Relaxed structures: amorphous Nb0.8Sc0.2O2.3 on GaN

The learned potential PET-MAD made the insulator by melting and quenching. DFT then relaxed each cell, the stacks only partly.

A cell of the glass alone (24 Nb, 69 O and 6 Sc atoms), relaxed in r2SCAN:
99
Lattice="12.1216 -0.3196 -0.1262 -0.3196 12.3949 0.5009 -0.1262 0.5009 11.5117" pbc="T T T"
Sc 3.127 4.767 0.273
Sc 11.052 9.405 0.346
O 2.131 6.54 0.481
O 8.851 3.201 0.568
Sc 10.403 4.536 0.808
O 7.464 0.751 0.889
O 4.478 0.809 1.167
Nb 2.815 1.81 1.219
O 0.821 1.455 1.642
O 9.089 5.832 1.601
O 3.455 3.474 1.748
O 11.8 5.785 1.738
Nb 0.907 7.368 1.717
Nb 9.03 7.595 2.046
O 0.19 9.101 2.05
O 9.932 9.5 2.024
O 7.284 8.049 2.342
O 5.141 10.925 2.497
O 10.665 3.548 2.614
Nb 7.821 0.681 2.767
O 9.708 0.626 2.883
O 2.792 0.946 3.061
O 2.02 7.391 3.238
O 11.757 11.198 3.283
O 8.145 2.444 3.42
Sc 6.235 9.338 3.389
Nb 4.122 12.048 3.477
Nb 0.858 0.522 3.556
O 5.947 0.803 3.578
O 10.178 7.573 3.609
O 7.516 11.063 3.638
O 4.398 8.597 3.689
Nb 11.112 9.255 3.701
O 2.7 10.688 3.662
Nb 10.053 2.366 3.778
O 11.859 1.466 4.105
Nb 2.681 8.886 4.264
O 0.587 9.194 4.676
O 9.867 10.019 4.92
O 7.935 0.262 5.006
O 7.165 9.105 5.19
Nb 8.132 10.612 5.465
O 4.404 11.621 5.454
O 10.005 2.936 5.636
Nb 6.126 0.221 5.716
O 1.12 12.23 5.76
O 3.105 8.536 6.06
O 5.527 1.958 6.242
O 6.706 10.96 6.998
O 9.329 11.128 7.095
O 9.323 5.066 7.41
O 7.743 2.668 7.485
Nb 9.545 3.107 7.475
Nb 1.288 11.801 7.572
O 5.915 0.231 7.794
O 2.11 10.179 7.794
O 2.637 0.645 7.872
O 10.194 1.264 7.922
Nb 3.409 8.691 7.93
O 5.162 3.982 8.006
O 3.752 6.726 7.953
Nb 5.933 2.227 8.145
O 9.719 7.793 8.124
O 11.474 4.101 8.263
O 4.871 9.602 8.431
O 2.373 3.706 8.534
O -0.022 7.315 8.5
O -0.313 11.848 8.48
Nb 9.856 11.79 8.641
Nb 3.744 5.021 8.735
Nb 10.345 6.004 8.67
Nb 6.379 10.909 9.085
Sc 2.565 1.869 9.448
O 7.304 9.132 9.428
O 8.047 11.729 9.411
O 9.31 3.339 9.485
O 4.599 1.811 9.607
O 0.43 2.151 9.624
O 2.451 8.394 9.572
Nb 8.98 8.457 9.735
O 10.061 10.067 9.806
O 7.025 1.91 9.897
Nb 0.466 4.188 9.904
O 1.882 5.678 9.864
O 9.176 6.433 10.081
Nb 0.937 7.439 10.082
O 4.425 5.194 10.419
O 11.561 5.594 10.388
O 5.596 11.459 10.655
Nb 8.677 2.356 10.909
Sc 5.707 0.836 11.106
O 10.103 1.14 11.162
O 2.121 3.533 11.167
O 2.125 1.076 11.258
O 11.606 3.321 11.292
O 0.045 8.6 11.27
Nb -0.049 1.475 11.369
O 11.617 11.756 11.528
O 9.324 8.502 11.644

A cell of the glass alone (24 Nb, 69 O and 6 Sc atoms), relaxed in r2SCAN:
99
Lattice="12.4144 -0.3933 0.2484 -0.3933 12.6246 -0.2555 0.2484 -0.2555 11.766" pbc="T T T"
Nb 2.191 7.202 0.001
O 2.754 11.478 0.043
Nb 11.438 5.905 0.108
Nb 4.397 5.196 0.269
O 10.496 7.97 0.499
O 6.925 10.871 0.523
O 8.065 3.547 1.042
O 5.92 5.223 1.217
O 10.096 5.438 1.243
O 0.527 6.619 1.169
O 3.06 5.863 1.342
O 8.201 7.58 1.261
O 2.133 8.537 1.612
Nb 2.934 10.363 1.646
Sc 7.963 5.527 1.695
O 4.703 10.318 2.114
Nb 9.732 8.534 2.296
O 8.784 10.036 2.43
Sc 6.653 10.054 2.501
Nb 0.499 7.823 2.822
O 11.689 8.77 2.775
O 2.076 11.166 2.877
O 6.264 8.186 3.212
O 7.576 5.695 3.679
O 11.797 6.169 3.757
O 9.401 7.61 3.831
O 4.682 5.857 4.032
O 6.583 10.955 4.31
Nb 6.32 6.81 4.38
O 1.428 8.065 4.444
O 5.185 0.522 4.952
Sc 10.271 6.292 5.06
O 3.754 10.38 5.215
Nb 5.249 11.519 5.39
O 4.255 3.315 5.466
O 9.601 4.487 5.535
Nb 3.986 5.083 5.61
O 2.079 5.464 5.574
O 3.787 7.532 5.9
O 6.88 7.879 5.916
O 7.6 2.478 6.101
Sc 5.664 1.992 6.207
O 5.94 5.43 6.243
Nb 1.309 7.104 6.159
O 11.872 6.519 6.456
Nb 3.658 9.131 6.713
O 9.418 7.201 6.793
Nb 8.899 3.498 6.883
O 1.788 8.955 7.024
O 5.345 10.308 7.149
O 5.991 0.151 7.321
O 1.835 0.899 7.36
O 3.937 5.157 7.644
Nb 7.689 7.839 7.628
O 10.177 2.4 7.694
O 1.579 6.616 8.017
O 5.518 2.977 8.065
O 7.8 4.535 8.103
O 10.813 4.793 8.233
Nb 5.867 4.931 8.153
O 0.79 3.65 8.26
Nb 10.626 6.667 8.321
O 7.723 9.457 8.29
O 4.036 8.274 8.432
O 6.187 6.921 8.622
O 3.411 11.041 8.626
Nb 5.35 11.674 8.625
O 11.822 7.947 8.725
Nb 1.489 1.765 8.791
Sc 2.303 4.873 8.817
O 8.851 7.162 9.122
Sc 1.338 8.432 9.142
O 3.104 2.888 9.212
Nb 11.321 3.05 9.188
O 11.981 1.331 9.503
O 6.999 11.741 9.518
O 4.872 0.56 9.845
O 0.98 10.315 9.869
Nb 4.911 2.458 9.973
O 5.35 4.7 10.003
Nb 5.045 8.088 10.013
O 5.383 9.983 10.046
Nb 2.301 11.486 10.104
O 1.936 0.554 10.254
O 9.754 2.962 10.325
O 6.799 2.481 10.408
O 10.573 6.289 10.37
Nb 7.414 10.118 10.609
O 2.778 5.42 10.652
O 0.83 7.231 10.696
O 3.05 8.474 10.67
O 12.056 4.169 10.796
O 6.936 8.193 10.784
O 9.165 9.303 10.786
Nb 8.185 3.589 11.062
Nb 9.097 7.427 11.143
O 8.172 5.475 11.209
O 4.696 6.916 11.473
O 4.36 3.019 11.676

A cell of the glass alone (24 Nb, 69 O and 6 Sc atoms), relaxed in r2SCAN:
99
Lattice="11.8248 0.0934 -0.294 0.0934 11.9532 -0.0434 -0.294 -0.0434 11.6916" pbc="T T T"
O 8.648 11.416 -0.074
O 5.552 11.063 0.138
O 11.061 4.397 0.251
Nb 9.681 7.748 0.634
O 11.778 8.07 0.622
O 6.422 3.689 0.746
Nb 5.151 4.977 0.942
Nb 0.408 5.962 0.871
O 1.278 2.709 1.079
O 10.623 1.505 1.244
O 2.866 9.632 1.173
Sc 10.194 11.485 1.258
O 9.341 9.33 1.624
Nb 11.33 3.112 1.674
O 2.176 7.068 1.836
O 0.196 10.497 1.806
O 9.728 6.582 1.964
Nb 1.256 9.061 2.123
O 5.065 6.556 2.26
O 3.579 4.52 2.358
O 9.617 3.785 2.571
O 0.298 5.245 2.613
O 9.423 11.397 3.025
Nb 3.281 6.158 3.07
O 7.185 8.153 3.22
O 7.225 2.044 3.442
O 7.099 5.064 3.371
O 0.273 8.074 3.526
Nb 8.569 9.59 3.542
Sc 10.988 6.486 3.678
O 0.196 2.73 3.789
Nb 8.228 3.509 3.778
O 2.335 9.334 3.785
O 7.134 10.677 3.898
Nb 6.41 6.684 4.05
Sc 8.105 0.408 4.313
O 9.59 8.1 4.354
O 9.51 2.032 4.574
O 2.095 6.32 4.576
O 4.567 6.491 4.722
O 10.747 4.903 5.076
Nb 11.275 2.523 5.174
Nb 1.508 8.398 5.196
O 9.186 10.406 5.354
O 8.091 3.878 5.709
O 7.152 6.722 5.705
O -0.005 7.156 5.804
O 0.107 0.796 5.856
O 3.497 4.119 5.986
Sc 10.374 8.692 6.089
O 0.433 9.649 6.138
O 7.9 0.617 6.418
Nb 3.219 6 6.433
O 2.883 7.972 6.391
Nb 11.481 5.59 6.702
O 5.995 2.774 6.804
O 0.36 3.417 6.92
Nb 8.046 2.465 7.005
O 9.976 2.425 7.111
O 10.048 6.901 7.094
O 1.543 5.758 7.3
Nb 8.733 10.85 7.321
Sc 0.591 11.434 7.257
O 8.464 9.003 7.405
Nb 4.511 3.514 7.53
Sc 8.026 6.969 7.508
O 2.532 11.458 7.638
O 10.51 10.825 7.66
O 4.37 5.559 7.795
O 3.454 2.124 8.125
Nb 11.554 2.729 8.43
O 11.006 4.904 8.435
O 6.361 7.276 8.673
O 0.332 0.914 8.754
O 7.775 2.705 8.787
O 8.498 5.55 8.862
O 7.859 11.49 8.867
Nb 3.279 0.377 9.08
O 5.06 11.759 9.178
O 5.416 3.713 9.359
O 1.249 3.375 9.657
O 10.323 2.925 9.802
Nb 9.692 4.816 10.032
O 6.739 9.498 10.283
O 2.651 10.875 10.276
Nb 6.137 7.702 10.379
Nb 6.71 3.13 10.515
Nb 6.881 11.376 10.555
O 2.817 1.502 10.733
O 4.352 8.454 10.719
O 6.502 1.37 10.9
O 10.343 6.475 10.9
O 8.257 4.093 11.043
Nb 2.058 3.095 11.297
O 5.467 6.094 11.339
O 7.811 7.407 11.381
O 3.661 4.074 11.492
O 1.354 5.208 11.526
Nb 3.733 10.041 11.475

A cell of the glass alone (24 Nb, 69 O and 6 Sc atoms), relaxed in r2SCAN:
99
Lattice="11.9558 -0.1429 -0.4041 -0.1429 12.0175 0.1001 -0.4041 0.1001 11.5976" pbc="T T T"
O 3.444 6.155 0.125
O 10.898 3.488 0.197
O 5.447 4.047 0.236
Nb 9.265 4.468 0.31
O 7.339 5.707 0.257
O 3.039 1.85 0.493
O 9.889 6.149 0.535
O 9.553 9.17 0.46
O 4.66 10.324 0.714
Sc 8.389 7.511 0.834
O 6.739 8.632 1.309
O 8.256 3.623 1.6
Sc 0.737 4.419 1.625
O 2.756 4.332 1.794
Sc 6.626 4.74 1.908
O 3.77 8.026 2.075
Nb 3.061 6.231 2.236
O 1.247 6.311 2.192
Nb 5.313 9.129 2.256
O 7.993 6.372 2.692
O 4.965 5.384 2.806
O 10.285 4.905 2.865
O 0.248 3.045 3.024
O 5.505 10.77 3.327
Nb 11.014 3.49 3.831
O 5.861 8.118 3.798
O 9.523 2.272 4.077
O 6.528 3.882 4.147
Nb 9.105 6.138 4.152
O 3.46 3.355 4.333
O 3.195 6.089 4.318
O 10.602 7.229 4.449
O 7.302 0.98 4.549
Nb 4.702 4.805 4.661
O 4.593 0.742 4.877
Nb 6.033 11.582 4.934
Nb 7.947 2.827 4.975
O 9.033 4.532 5.129
O 0.112 5.064 5.144
O 11.517 11.382 5.219
O 7.907 7.085 5.37
O 1.732 8.098 5.44
O 7.041 9.951 5.356
Nb 6.401 8.207 5.62
Nb 3.571 2.033 5.699
O 4.39 8.782 5.846
O 1.989 1.124 5.866
O 5.096 6.264 5.901
O -0.132 2.763 5.964
Nb 0.191 7.159 6.036
Nb 3.345 7.322 6.192
O 4.776 3.665 6.388
Nb 0.143 0.788 6.546
O 7.865 2.677 6.782
O 1.784 5.964 6.755
Nb 0.648 4.347 6.924
O 5.69 11.543 6.875
O 11.33 5.603 7.008
O 10.34 0.84 7.13
O 2.421 3.487 7.121
O -0.216 8.215 7.419
O 4.298 1.544 7.596
O 6.403 8.3 7.576
O 3.465 7.406 8.101
Nb 3.963 3.525 8.335
O 0.649 0.29 8.404
Nb 5.326 0.093 8.452
O 0.102 3.46 8.553
Sc 11.271 6.873 8.645
Sc 7.804 2.594 8.79
Nb 10.904 0.612 8.88
O 5.858 3.512 8.909
O 4.838 10.255 9.13
O 6.77 0.933 9.166
O 9.801 2.215 9.395
O 5.964 6.488 9.41
O 10.152 8.321 9.413
Nb 6.156 8.584 9.394
O 3.856 5.011 9.545
O 7.361 10.121 9.473
O 10.468 5.158 9.556
O 1.184 6.575 9.62
O 2.97 2.629 9.659
O 3.775 0.137 9.795
O 9.974 11.187 9.781
Nb 11.297 3.586 9.88
Nb 2.869 7.164 9.985
O 7.857 4.087 10.248
Nb 5.993 4.945 10.326
O 2.165 8.906 10.288
Nb 9.041 9.487 10.261
O 7.664 7.95 10.444
O 4.567 8.373 10.55
O 0.217 1.623 10.58
Nb 2.098 1.042 10.671
Nb 3.484 10.257 10.686
O 0.904 4.212 11.243
O 1.855 11.28 11.297
Sc 2.996 4.023 11.503

A cell of the glass alone (24 Nb, 69 O and 6 Sc atoms), relaxed in r2SCAN:
99
Lattice="12.3088 0.1547 -0.3357 0.1547 12.1822 -0.5586 -0.3357 -0.5586 12.3663" pbc="T T T"
O 8.391 5.435 -0.31
Nb 7.655 3.645 -0.247
O 5.245 6.284 -0.238
O 9.556 8.128 -0.221
Nb 11.423 7.961 -0.041
O 8.521 2.009 0.24
Nb 0.756 2.044 0.456
O 10.977 6.051 0.503
O 11.228 2.487 0.652
O 2.68 1.906 0.903
O 1.098 3.949 1.014
Nb 8.726 6.853 0.998
O 3.746 11.043 1.048
O 11.84 9.555 1.06
O 10.179 12.072 1.08
O 0.748 0.268 1.197
O 7.024 7.275 1.393
O 7.056 3.887 1.498
O 0.565 7.173 1.528
Nb 9.802 1.686 1.624
O 4.189 4.915 1.646
O 4.189 7.964 1.761
Sc 12.051 11.604 1.847
Nb 0.082 5.227 2.048
Nb 5.152 6.425 1.976
Nb 2.686 0.306 2.191
Sc 2.954 3.493 2.319
O 9.857 7.893 2.373
Sc 3.167 9.565 2.414
O 9.07 5.58 2.48
O 1.811 11.334 2.724
Nb 12.23 8.553 2.827
O 8.892 2.663 2.93
O 11.634 4.105 2.924
O 1.811 5.267 3.054
O 3.934 1.366 3.157
O 1.439 2.228 3.198
O 11.39 1.267 3.305
O 6.412 5.626 3.322
O 11.806 6.567 3.276
Nb 7.555 4.137 3.417
O 1.66 8.553 3.471
O 11.842 10.438 3.531
O 6.886 10.13 3.793
O 4.1 6.583 3.942
Nb 9.886 6.617 3.949
O 4.216 10.077 3.949
O 3.695 3.852 4.223
Nb 0.056 2.526 4.378
O 6.531 3.018 4.414
O 11.205 8.382 4.566
Nb 2.84 5.54 4.669
Sc 4.778 2.126 4.801
O 8.852 4.948 4.786
O 8.545 7.692 4.768
Nb 8.124 9.538 4.963
O 9.524 10.785 5.041
Nb 5.401 10.678 5.175
O 1.228 4.018 5.416
O 10.808 3.018 5.507
Nb 11.316 10.293 5.509
O 5.346 0.273 5.626
O 10.808 6.113 5.729
O 2.36 11.487 5.827
O 0.961 1.669 6.031
O 1.753 6.647 5.982
O 0.978 9.278 6.232
Nb 10.039 4.406 6.323
O 6.978 9.872 6.319
O 11.856 11.948 6.344
O 3.721 2.347 6.53
O 3.417 4.997 6.641
Sc -0.056 7.419 6.553
O 4.365 10.069 6.709
Nb 2.157 3.169 6.846
O 10.941 9.152 6.869
Nb 2.564 9.776 7.16
Nb 1.144 0.254 7.46
O 8.539 4.162 7.544
O 11.207 4.595 7.837
Nb 2.547 6.155 7.918
O 2.783 8.101 8.005
O 1.89 11.093 8.288
O 1.728 1.853 8.415
O 1.756 4.353 8.389
O 0.521 6.637 8.419
Nb 11.619 5.806 9.282
O 3.796 5.923 9.282
Nb 8.236 4.591 9.366
O 6.477 5.119 9.556
O 9.697 5.809 9.637
Sc 1.534 3.086 10.064
O 8.382 3.039 10.262
Nb 4.744 4.783 10.638
O 11.748 7.355 10.63
O 0.16 4.49 10.661
O 3.223 3.722 10.766
O 0.527 1.585 11.028
O 5.746 3.099 11.189

A cell of the glass alone (24 Nb, 69 O and 6 Sc atoms), relaxed in r2SCAN:
99
Lattice="12.5674 -0.0593 0.018 -0.0593 11.8942 0.0117 0.018 0.0117 12.4337" pbc="T T T"
Nb 0.779 3.087 0.104
O 11.769 1.683 0.386
Sc 8.403 9.95 0.658
O 1.848 1.657 0.812
O 9.334 0.042 0.877
Nb 10.044 1.849 0.909
O 10.059 3.908 1.005
O 7.491 5.292 1.177
Nb 5.69 0.69 1.252
O 7.6 8.178 1.302
Nb 11.27 5.344 1.435
O 3.947 11.797 1.428
O 0.235 4.159 1.489
O 6.894 11.121 1.473
O 4.54 2.329 1.916
Nb 3.053 1.41 2.297
O 9.684 6.241 2.318
Nb 7.713 6.693 2.31
O 6.902 1.424 2.61
O 9.094 10.166 2.716
Nb 8.338 0.228 2.78
O 9.656 1.623 2.793
O 11.998 6.299 2.999
O 1.902 2.595 3.388
O 6.147 6.453 3.452
O 3.541 0.536 3.979
O 8.693 7.728 3.965
Nb 10.583 6.79 4.145
O 8.034 11.49 4.522
O 10.88 8.569 4.575
Nb 9.155 9.575 4.556
O 12.153 3.587 4.803
O 9.482 5.259 4.855
Nb 1.226 2.586 5.116
Nb 5.692 5.96 5.225
O 0.289 1.038 5.433
O 6.793 4.382 5.415
O 0.757 10.435 5.524
O 4.095 5.176 5.636
O 10.393 10.755 5.63
O 5.139 10.682 5.679
Nb 4.196 0.322 5.757
O 11.676 6.256 5.757
O 7.868 9.41 5.9
O 2.878 2.274 6.062
O 5.074 7.636 6.097
O 2.473 8.421 6.155
O 5.686 1.172 6.321
Nb 8.413 4.887 6.337
O 7.328 6.55 6.316
Nb 11.849 4.55 6.413
Sc 6.944 11.397 6.436
Nb 11.947 11.368 6.4
O 1.152 4.062 6.56
O 10.242 3.486 6.716
O 8.559 0.725 6.945
Nb 1.808 9.936 7.117
O 2.883 11.448 7.081
Sc 3.155 4.036 7.173
Sc 6.748 8.308 7.245
Nb 3.593 7.583 7.533
O 11.241 0.925 7.561
O 7.999 3.34 7.583
O 9.334 5.847 7.731
Nb 9.634 1.854 7.775
O 0.118 10.509 7.906
O 4.955 3.788 8.004
O 2.891 5.992 8.135
O 6.893 10.246 8.203
O 11.954 4.783 8.428
O 5.215 7.735 8.568
O 2.719 8.932 8.551
Nb 6.536 3.652 8.803
O 7.005 5.481 8.901
O 7.966 8.002 8.98
O 6.517 1.645 9.123
O 2.563 3.629 9.138
Nb 9.039 6.394 9.544
O 9.19 1.678 9.586
O 10.794 6.996 9.804
Nb 7.45 9.678 10.037
Nb 2.675 5.031 10.243
Nb 11.827 5.345 10.176
Sc 6 6.836 10.221
O 1.042 6.063 10.323
O 9.786 4.752 10.402
Nb 7.514 1.454 10.648
O 4.363 5.744 10.57
O 6.977 3.523 10.725
O 7.437 11.486 10.807
O 6.132 8.819 10.898
O 12.308 3.671 11.088
O 7.855 6.313 11.097
O 8.868 9.408 11.25
O 2.293 4.076 11.88
Sc 8.364 4.461 11.947
O 6.003 1.32 12.026
O 8.663 2.325 12.117
O 11.52 6.148 12.309

A periodic stack with two interfaces, and hydrogen caps where the channel is cut (120 Ga, 18 H, 120 N, 24 Nb, 78 O and 6 Sc atoms), relaxed in r2SCAN:
366
Lattice="9.5674 5.5237 0 -9.5674 5.5237 0 0 0 47.7369" pbc="T T T"
Ga 6.352 5.515 0.017
Ga -6.416 5.553 0.009
Ga -1.604 8.297 0.043
Ga -3.167 5.515 0.105
Ga 9.547 5.527 0.076
Ga -4.777 8.272 0.07
N -3.228 1.875 0.525
N -0.029 1.855 0.613
N 3.169 1.855 0.625
N -4.807 4.611 0.601
N -1.56 4.591 0.614
N -0.004 7.392 0.641
N 3.183 7.377 0.575
N -7.986 4.617 0.662
N 1.59 4.634 0.695
N 4.762 4.602 0.651
N 7.942 4.611 0.685
N -3.183 7.363 0.699
Ga -3.195 1.853 2.537
Ga 3.182 1.845 2.586
Ga -0.007 1.85 2.571
Ga -4.791 4.598 2.576
Ga -1.577 4.596 2.572
Ga 1.595 4.611 2.599
Ga 4.777 4.606 2.592
Ga 7.966 4.602 2.612
Ga -3.186 7.369 2.623
Ga 0.002 7.365 2.584
Ga 3.191 7.365 2.554
Ga 1.592 10.126 2.602
N 0 0 3.237
N -4.784 2.762 3.237
N -1.595 2.762 3.237
N 1.595 2.762 3.237
N 4.784 2.762 3.237
N -6.378 5.524 3.237
N -3.189 5.524 3.237
N 0 5.524 3.237
N 3.189 5.524 3.237
N 6.378 5.524 3.237
N -1.595 8.286 3.237
N 1.595 8.286 3.237
Ga 0 0 5.194
Ga -4.784 2.762 5.194
Ga -1.595 2.762 5.194
Ga 1.595 2.762 5.194
Ga 4.784 2.762 5.194
Ga -6.378 5.524 5.194
Ga -3.189 5.524 5.194
Ga 0 5.524 5.194
Ga 3.189 5.524 5.194
Ga 6.378 5.524 5.194
Ga -1.595 8.286 5.194
Ga 1.595 8.286 5.194
N -3.189 1.841 5.835
N 0 1.841 5.835
N 3.189 1.841 5.835
N -7.973 4.603 5.835
N -4.784 4.603 5.835
N -1.595 4.603 5.835
N 1.595 4.603 5.835
N 4.784 4.603 5.835
N 7.973 4.603 5.835
N -3.189 7.365 5.835
N 0 7.365 5.835
N 3.189 7.365 5.835
Ga -3.189 1.841 7.792
Ga 0 1.841 7.792
Ga 3.189 1.841 7.792
Ga -7.973 4.603 7.792
Ga -4.784 4.603 7.792
Ga -1.595 4.603 7.792
Ga 1.595 4.603 7.792
Ga 4.784 4.603 7.792
Ga 7.973 4.603 7.792
Ga -3.189 7.365 7.792
Ga 0 7.365 7.792
Ga 3.189 7.365 7.792
N 0 0 8.432
N -4.784 2.762 8.432
N -1.595 2.762 8.432
N 1.595 2.762 8.432
N 4.784 2.762 8.432
N -6.378 5.524 8.432
N -3.189 5.524 8.432
N 0 5.524 8.432
N 3.189 5.524 8.432
N 6.378 5.524 8.432
N -1.595 8.286 8.432
N 1.595 8.286 8.432
Ga 0 0 10.389
Ga -4.784 2.762 10.389
Ga -1.595 2.762 10.389
Ga 1.595 2.762 10.389
Ga 4.784 2.762 10.389
Ga -6.378 5.524 10.389
Ga -3.189 5.524 10.389
Ga 0 5.524 10.389
Ga 3.189 5.524 10.389
Ga 6.378 5.524 10.389
Ga -1.595 8.286 10.389
Ga 1.595 8.286 10.389
N -3.189 1.841 11.029
N 0 1.841 11.029
N 3.189 1.841 11.029
N -7.973 4.603 11.029
N -4.784 4.603 11.029
N -1.595 4.603 11.029
N 1.595 4.603 11.029
N 4.784 4.603 11.029
N 7.973 4.603 11.029
N -3.189 7.365 11.029
N 0 7.365 11.029
N 3.189 7.365 11.029
H -3.189 1.841 12.049
H 0 1.841 12.049
H 3.189 1.841 12.049
H -7.973 4.603 12.049
H -1.595 4.603 12.049
H 4.784 4.603 12.049
H -3.189 7.365 12.049
H 0 7.365 12.049
H 3.189 7.365 12.049
H -3.189 1.841 16.009
H 0 1.841 16.009
H 3.189 1.841 16.009
H -7.973 4.603 16.009
H -1.595 4.603 16.009
H 4.784 4.603 16.009
H -3.189 7.365 16.009
H 0 7.365 16.009
H 3.189 7.365 16.009
N -3.189 1.841 17.029
N 0 1.841 17.029
N 3.189 1.841 17.029
N -7.973 4.603 17.029
N -4.784 4.603 17.029
N -1.595 4.603 17.029
N 1.595 4.603 17.029
N 4.784 4.603 17.029
N 7.973 4.603 17.029
N -3.189 7.365 17.029
N 0 7.365 17.029
N 3.189 7.365 17.029
Ga 0 0 17.669
Ga -4.784 2.762 17.669
Ga -1.595 2.762 17.669
Ga 1.595 2.762 17.669
Ga 4.784 2.762 17.669
Ga -6.378 5.524 17.669
Ga -3.189 5.524 17.669
Ga 0 5.524 17.669
Ga 3.189 5.524 17.669
Ga 6.378 5.524 17.669
Ga -1.595 8.286 17.669
Ga 1.595 8.286 17.669
N 0 0 19.626
N -4.784 2.762 19.626
N -1.595 2.762 19.626
N 1.595 2.762 19.626
N 4.784 2.762 19.626
N -6.378 5.524 19.626
N -3.189 5.524 19.626
N 0 5.524 19.626
N 3.189 5.524 19.626
N 6.378 5.524 19.626
N -1.595 8.286 19.626
N 1.595 8.286 19.626
Ga -3.189 1.841 20.266
Ga 0 1.841 20.266
Ga 3.189 1.841 20.266
Ga -7.973 4.603 20.266
Ga -4.784 4.603 20.266
Ga -1.595 4.603 20.266
Ga 1.595 4.603 20.266
Ga 4.784 4.603 20.266
Ga 7.973 4.603 20.266
Ga -3.189 7.365 20.266
Ga 0 7.365 20.266
Ga 3.189 7.365 20.266
N -3.189 1.841 22.223
N 0 1.841 22.223
N 3.189 1.841 22.223
N -7.973 4.603 22.223
N -4.784 4.603 22.223
N -1.595 4.603 22.223
N 1.595 4.603 22.223
N 4.784 4.603 22.223
N 7.973 4.603 22.223
N -3.189 7.365 22.223
N 0 7.365 22.223
N 3.189 7.365 22.223
Ga 0 0 22.863
Ga -4.784 2.762 22.863
Ga -1.595 2.762 22.863
Ga 1.595 2.762 22.863
Ga 4.784 2.762 22.863
Ga -6.378 5.524 22.863
Ga -3.189 5.524 22.863
Ga 0 5.524 22.863
Ga 3.189 5.524 22.863
Ga 6.378 5.524 22.863
Ga -1.595 8.286 22.863
Ga 1.595 8.286 22.863
N 0 0 24.82
N -4.784 2.762 24.82
N -1.595 2.762 24.82
N 1.595 2.762 24.82
N 4.784 2.762 24.82
N -6.378 5.524 24.82
N -3.189 5.524 24.82
N 0 5.524 24.82
N 3.189 5.524 24.82
N 6.378 5.524 24.82
N -1.595 8.286 24.82
N 1.595 8.286 24.82
Ga -3.192 1.842 25.443
Ga -3.184 7.364 25.444
Ga 0.014 1.84 25.489
Ga -7.964 4.601 25.465
Ga -4.794 4.6 25.454
Ga -1.592 4.604 25.485
Ga 1.586 4.61 25.499
Ga 4.778 4.608 25.466
Ga 7.975 4.607 25.466
Ga -6.371 7.352 25.489
Ga 0 7.37 25.47
Ga 3.194 7.357 25.455
N -3.182 1.837 27.375
N -4.81 4.569 27.375
N 4.768 4.607 27.418
N 7.98 4.629 27.426
N 3.211 7.316 27.395
N -3.153 7.355 27.366
N 0.005 7.395 27.428
N 1.62 10.103 27.399
N 0.07 1.833 27.484
N -1.584 4.588 27.464
N 1.555 4.621 27.496
N -6.336 7.324 27.47
Ga -1.584 2.726 28.033
Ga -3.221 5.515 28.019
Ga 6.37 5.541 28.02
Ga -4.728 8.269 28.02
Ga -1.607 8.307 28.04
Ga 1.644 8.257 28.016
Ga 4.792 8.267 28.007
Ga 1.673 2.771 28.109
Ga -6.362 5.466 28.136
Ga 3.181 5.506 28.103
Ga -0.048 5.582 28.131
Ga 0.037 11.016 28.06
O -1.657 2.325 29.816
O 5.235 3.042 29.78
O -3.585 5.519 29.762
O 2.259 2.99 29.901
O 6.367 5.587 29.891
O -0.327 6.075 29.948
O 1.95 8.161 29.858
O 4.784 8.168 29.868
O -1.73 8.425 29.897
O 0.343 10.652 29.872
O -6.488 5.123 29.99
O 3.084 5.559 29.998
Sc -4.585 4.504 30.969
Nb 1.532 9.775 30.969
Nb 6.098 4.005 31.09
Nb -1.038 7.217 31.231
Nb 3.521 7.19 31.176
Nb -2.562 1.59 31.274
Nb 2.51 4 31.403
O 0.672 4.068 31.747
O 0.24 8.543 31.774
O -2.992 3.409 31.954
O 4.496 4.105 31.989
O -2.258 5.76 32.027
O 5.123 6.777 31.961
O 3.169 8.848 31.974
O 7.45 5.386 32.154
O -2.596 8.237 32.267
O -1.007 2.055 32.405
Nb -1.144 4.121 32.495
O 2.533 5.958 32.475
O -5.165 5.779 32.598
O -8.143 5.486 32.666
O 2.58 2.576 32.83
O -0.118 6.2 32.893
Sc -3.52 6.823 33.304
Sc -0.506 0.36 33.522
Nb -6.647 6.434 33.551
Nb 1.3 6.215 34.06
O -1.009 3.973 34.221
O 1.647 7.94 34.646
O -4.972 7.322 34.719
O -0.643 9.769 34.74
O -2.473 6.095 34.758
O 1.612 4.514 34.926
O 0.168 1.72 34.971
O -6.842 5.851 35.323
O -0.001 6.453 35.599
Nb 0.419 3.333 35.883
Nb 0.066 8.494 35.855
Nb -1.852 5.996 36.436
Nb -5.377 6.637 36.49
O -0.984 4.322 36.809
O -1.495 7.794 36.907
O -3.782 5.824 36.993
O 0.943 9.287 37.201
O 1.476 2.891 37.297
O 4.073 2.583 37.542
O -6.678 5.893 38.008
Sc -8.575 4.952 38.831
Nb 2.623 1.973 38.945
O 8.628 5.299 39.205
O 1.006 1.468 39.458
O -1.701 4.459 40.023
O -2.97 1.729 40.142
O 1.809 9.424 40.281
O -6.046 7.098 40.574
Nb 7.998 6.051 40.763
Nb -2.626 3.433 41.034
O -4.32 4.608 41.102
O -0.491 8.157 41.287
O -3.448 7.295 41.433
O 7.04 4.607 41.451
O -1.175 2.239 41.75
O -9.416 5.49 41.762
Nb -5.095 6.022 41.938
Nb 0.891 9.335 41.894
Nb -2.183 8.334 42.205
O -6.293 5.057 43.028
O -2.696 3.775 43.067
O 1.863 8.587 43.366
O 1.229 6.016 43.584
O -1.72 6.931 43.61
O -0.59 9.247 43.593
O 0.21 3.472 43.708
O 3.172 3.94 43.698
O -4.411 6.58 43.66
O 7.763 6.304 43.789
O -3.174 9.1 43.83
Nb -1.427 2.715 43.912
Nb 1.65 4.504 44.624
Sc 0.258 7.349 44.588
Nb -6.58 3.941 44.834
Nb 7.967 4.781 44.848
Sc 4.686 4.33 44.867
Nb -3.152 7.122 44.925
O -5.206 3.063 45.704
O -1.705 2.818 45.757
O 6.34 5.234 45.914
O 3.239 5.315 45.878
O -6.66 5.426 45.889
O 0.349 5.771 45.912
O -1.636 8.285 45.907
O 1.593 8.504 45.859
O 1.491 3.125 45.973
O 9.265 5.35 45.996
O -3.045 5.671 46.014
O -4.536 8.177 45.959
Ga -4.834 2.796 47.593
Ga -1.594 2.776 47.606
Ga 1.568 2.812 47.727
Ga 0.035 5.544 47.691
Ga 3.155 5.509 47.704
Ga 1.574 8.308 47.727
